Relaxed surfaces of MgC2B2 (Pbcm)

Miller indices refer to the conventional cell with roughly a = 5.5 Å, b = 4.7 Å, c = 7.3 Å. A slab's termination, or an adsorbate's site, needn't be the most stable one. Unless it was free, the lattice is the bulk crystal's, which may come from another functional.

A (102) slab (24 B, 24 C and 12 Mg atoms), relaxed in RPBE:
60
Lattice="4.7839 0 0 0 13.3214 0 0 0 22.8245" pbc="T T F"
C 4.298 5.637 7.501
C 2.878 12.298 7.501
B 2.979 6.195 7.551
B 4.197 12.855 7.551
Mg 3.779 3.606 7.84
Mg 3.396 10.267 7.84
C 0.57 0.352 7.914
B 2.134 0.37 7.859
B 0.258 7.031 7.859
C 1.822 7.012 7.914
C 2.926 1.592 8.5
C 4.25 8.252 8.5
B 4.523 1.52 8.572
B 2.653 8.181 8.572
Mg 1.128 5.155 8.97
Mg 1.264 11.815 8.97
B 2.081 2.65 9.369
C 0.497 2.66 9.397
B 0.311 9.311 9.369
C 1.895 9.32 9.397
C 2.884 3.666 10.322
B 4.476 3.707 10.31
C 4.292 10.327 10.322
B 2.7 10.368 10.31
Mg 3.567 1.336 10.771
Mg 3.609 7.997 10.771
C 0.535 4.812 11.098
B 2.129 4.854 11.092
B 0.263 11.515 11.092
C 1.856 11.473 11.098
C 2.927 6.043 11.726
B 4.521 6.001 11.733
B 2.655 12.662 11.733
C 4.248 12.704 11.726
Mg 1.217 2.858 12.054
Mg 1.175 9.519 12.054
B 0.308 0.487 12.514
C 1.9 0.528 12.503
B 2.084 7.148 12.514
C 0.492 7.189 12.503
C 4.287 1.535 13.427
C 2.889 8.195 13.427
B 2.703 1.544 13.456
B 4.473 8.205 13.456
Mg 3.52 5.7 13.855
Mg 3.656 12.361 13.855
C 1.858 2.603 14.324
B 0.261 2.674 14.252
C 0.534 9.263 14.324
B 2.131 9.335 14.252
C 4.214 3.843 14.911
C 2.962 10.503 14.911
Mg 1.004 0.588 14.985
B 2.65 3.824 14.965
Mg 1.388 7.249 14.985
B 4.526 10.485 14.965
B 0.587 4.66 15.274
C 1.906 5.218 15.323
B 1.805 11.321 15.274
C 0.486 11.879 15.323

A (102) slab with C added as an adsorbate (48 B, 49 C and 24 Mg atoms), relaxed in RPBE with the first 72 atoms held:
121
Lattice="9.5678 0 0 0 13.3214 0 0 0 22.8245" pbc="T T F"
C 4.298 5.637 6.251
C 9.082 5.637 6.251
B 2.979 6.195 6.301
B 7.763 6.195 6.301
C 2.878 12.298 6.251
C 7.662 12.298 6.251
B 4.197 12.855 6.301
B 8.981 12.855 6.301
B 2.134 0.37 6.609
B 6.918 0.37 6.609
Mg 3.779 3.606 6.59
Mg 8.563 3.606 6.59
B 0.258 7.031 6.609
B 5.042 7.031 6.609
Mg 3.396 10.267 6.59
Mg 8.18 10.267 6.59
C 0.57 0.352 6.664
C 5.354 0.352 6.664
C 1.822 7.012 6.664
C 6.606 7.012 6.664
B 4.523 1.52 7.322
B 9.306 1.52 7.322
C 2.926 1.592 7.25
C 7.71 1.592 7.25
B 2.653 8.181 7.322
B 7.437 8.181 7.322
C 4.25 8.252 7.25
C 9.034 8.252 7.25
Mg 1.128 5.155 7.72
Mg 5.912 5.155 7.72
Mg 1.264 11.815 7.72
Mg 6.048 11.815 7.72
B 2.081 2.65 8.119
B 6.865 2.65 8.119
C 0.497 2.66 8.147
C 5.281 2.66 8.147
B 0.311 9.311 8.119
C 1.895 9.32 8.147
B 5.095 9.311 8.119
C 6.679 9.32 8.147
C 2.884 3.666 9.072
B 4.476 3.707 9.06
C 7.668 3.666 9.072
B 9.26 3.707 9.06
C 4.292 10.327 9.072
C 9.076 10.327 9.072
B 2.7 10.368 9.06
B 7.483 10.368 9.06
Mg 3.567 1.336 9.521
Mg 8.35 1.336 9.521
Mg 3.609 7.997 9.521
Mg 8.393 7.997 9.521
C 0.535 4.812 9.848
C 5.319 4.812 9.848
B 2.129 4.854 9.842
B 6.913 4.854 9.842
B 0.263 11.515 9.842
C 1.856 11.473 9.848
B 5.047 11.515 9.842
C 6.64 11.473 9.848
C 2.927 6.043 10.476
B 4.521 6.001 10.483
C 7.711 6.043 10.476
B 9.305 6.001 10.483
B 2.655 12.662 10.483
C 4.248 12.704 10.476
B 7.439 12.662 10.483
C 9.032 12.704 10.476
Mg 1.217 2.858 10.804
Mg 6.001 2.858 10.804
Mg 1.175 9.519 10.804
Mg 5.959 9.519 10.804
C 1.907 0.55 11.22
C 6.679 0.531 11.247
C 0.488 7.19 11.238
B 2.081 7.157 11.248
B 0.32 0.503 11.256
B 5.083 0.48 11.261
B 6.865 7.143 11.262
C 5.272 7.185 11.259
C 9.069 1.553 12.14
C 4.278 1.546 12.172
B 2.692 1.562 12.172
B 7.491 1.555 12.186
C 2.873 8.222 12.154
B 4.462 8.216 12.195
C 7.669 8.201 12.167
B 9.253 8.21 12.178
Mg 8.314 5.691 12.6
Mg 3.532 5.765 12.603
Mg 8.562 12.436 12.665
Mg 3.522 12.47 12.719
B 0.249 2.688 12.936
C 1.862 2.674 12.984
B 5.041 2.689 12.993
C 0.511 9.273 13.049
B 6.898 9.328 12.985
B 2.137 9.375 13.012
C 6.64 2.614 13.07
C 5.315 9.27 13.051
C 4.21 3.88 13.633
Mg 5.814 0.582 13.657
B 7.435 3.82 13.73
C 9.011 3.816 13.702
B 2.645 3.882 13.651
Mg 6.169 7.249 13.717
Mg 1.381 7.289 13.71
C 2.963 10.497 13.701
B 4.525 10.496 13.682
C 7.713 10.494 13.685
B 9.234 10.378 13.779
B 0.587 4.678 14.046
B 5.376 4.678 14.006
B 6.568 11.354 14.03
C 5.261 11.911 14.046
C 6.702 5.221 14.077
C 1.895 5.26 14.076
B 2.039 11.497 14.371
C 0.528 11.551 14.368
Mg 1.197 1.459 14.639
C 1.174 12.708 14.752

A (102) slab (48 B, 48 C and 24 Mg atoms), relaxed in RPBE with the first 72 atoms held:
120
Lattice="9.5678 0 0 0 13.3214 0 0 0 22.8245" pbc="T T F"
C 4.298 5.637 6.251
C 9.082 5.637 6.251
B 2.979 6.195 6.301
B 7.763 6.195 6.301
C 2.878 12.298 6.251
C 7.662 12.298 6.251
B 4.197 12.855 6.301
B 8.981 12.855 6.301
B 2.134 0.37 6.609
B 6.918 0.37 6.609
Mg 3.779 3.606 6.59
Mg 8.563 3.606 6.59
B 0.258 7.031 6.609
B 5.042 7.031 6.609
Mg 3.396 10.267 6.59
Mg 8.18 10.267 6.59
C 0.57 0.352 6.664
C 5.354 0.352 6.664
C 1.822 7.012 6.664
C 6.606 7.012 6.664
B 4.523 1.52 7.322
B 9.306 1.52 7.322
C 2.926 1.592 7.25
C 7.71 1.592 7.25
B 2.653 8.181 7.322
B 7.437 8.181 7.322
C 4.25 8.252 7.25
C 9.034 8.252 7.25
Mg 1.128 5.155 7.72
Mg 5.912 5.155 7.72
Mg 1.264 11.815 7.72
Mg 6.048 11.815 7.72
B 2.081 2.65 8.119
B 6.865 2.65 8.119
C 0.497 2.66 8.147
C 5.281 2.66 8.147
B 0.311 9.311 8.119
C 1.895 9.32 8.147
B 5.095 9.311 8.119
C 6.679 9.32 8.147
C 2.884 3.666 9.072
B 4.476 3.707 9.06
C 7.668 3.666 9.072
B 9.26 3.707 9.06
C 4.292 10.327 9.072
C 9.076 10.327 9.072
B 2.7 10.368 9.06
B 7.483 10.368 9.06
Mg 3.567 1.336 9.521
Mg 8.35 1.336 9.521
Mg 3.609 7.997 9.521
Mg 8.393 7.997 9.521
C 0.535 4.812 9.848
C 5.319 4.812 9.848
B 2.129 4.854 9.842
B 6.913 4.854 9.842
B 0.263 11.515 9.842
C 1.856 11.473 9.848
B 5.047 11.515 9.842
C 6.64 11.473 9.848
C 2.927 6.043 10.476
B 4.521 6.001 10.483
C 7.711 6.043 10.476
B 9.305 6.001 10.483
B 2.655 12.662 10.483
C 4.248 12.704 10.476
B 7.439 12.662 10.483
C 9.032 12.704 10.476
Mg 1.217 2.858 10.804
Mg 6.001 2.858 10.804
Mg 1.175 9.519 10.804
Mg 5.959 9.519 10.804
B 0.307 0.488 11.264
C 1.9 0.528 11.253
B 5.091 0.488 11.264
C 6.684 0.528 11.253
B 2.085 7.148 11.264
B 6.868 7.148 11.264
C 0.492 7.189 11.253
C 5.276 7.189 11.253
B 2.702 1.546 12.205
C 4.286 1.537 12.175
B 7.486 1.546 12.205
C 9.07 1.537 12.175
C 2.889 8.197 12.176
B 4.473 8.206 12.205
C 7.673 8.197 12.176
B 9.257 8.206 12.205
Mg 3.521 5.704 12.605
Mg 8.304 5.702 12.604
Mg 3.653 12.362 12.603
Mg 8.439 12.365 12.604
B 0.26 2.676 13
B 5.044 2.676 13
B 2.131 9.336 13.001
B 6.915 9.337 13
C 1.857 2.604 13.073
C 6.641 2.605 13.073
C 0.534 9.265 13.073
C 5.318 9.265 13.073
Mg 1.006 0.589 13.733
Mg 5.787 0.589 13.73
B 2.648 3.826 13.714
C 4.213 3.844 13.66
B 7.432 3.826 13.715
C 8.997 3.844 13.66
Mg 1.386 7.25 13.733
Mg 6.171 7.251 13.732
C 2.961 10.503 13.662
B 4.526 10.486 13.715
C 7.745 10.507 13.659
B 9.31 10.488 13.714
B 0.586 4.661 14.024
B 5.37 4.662 14.024
B 1.805 11.321 14.026
B 6.587 11.324 14.023
C 1.905 5.22 14.071
C 6.689 5.22 14.072
C 0.487 11.88 14.071
C 5.268 11.881 14.071
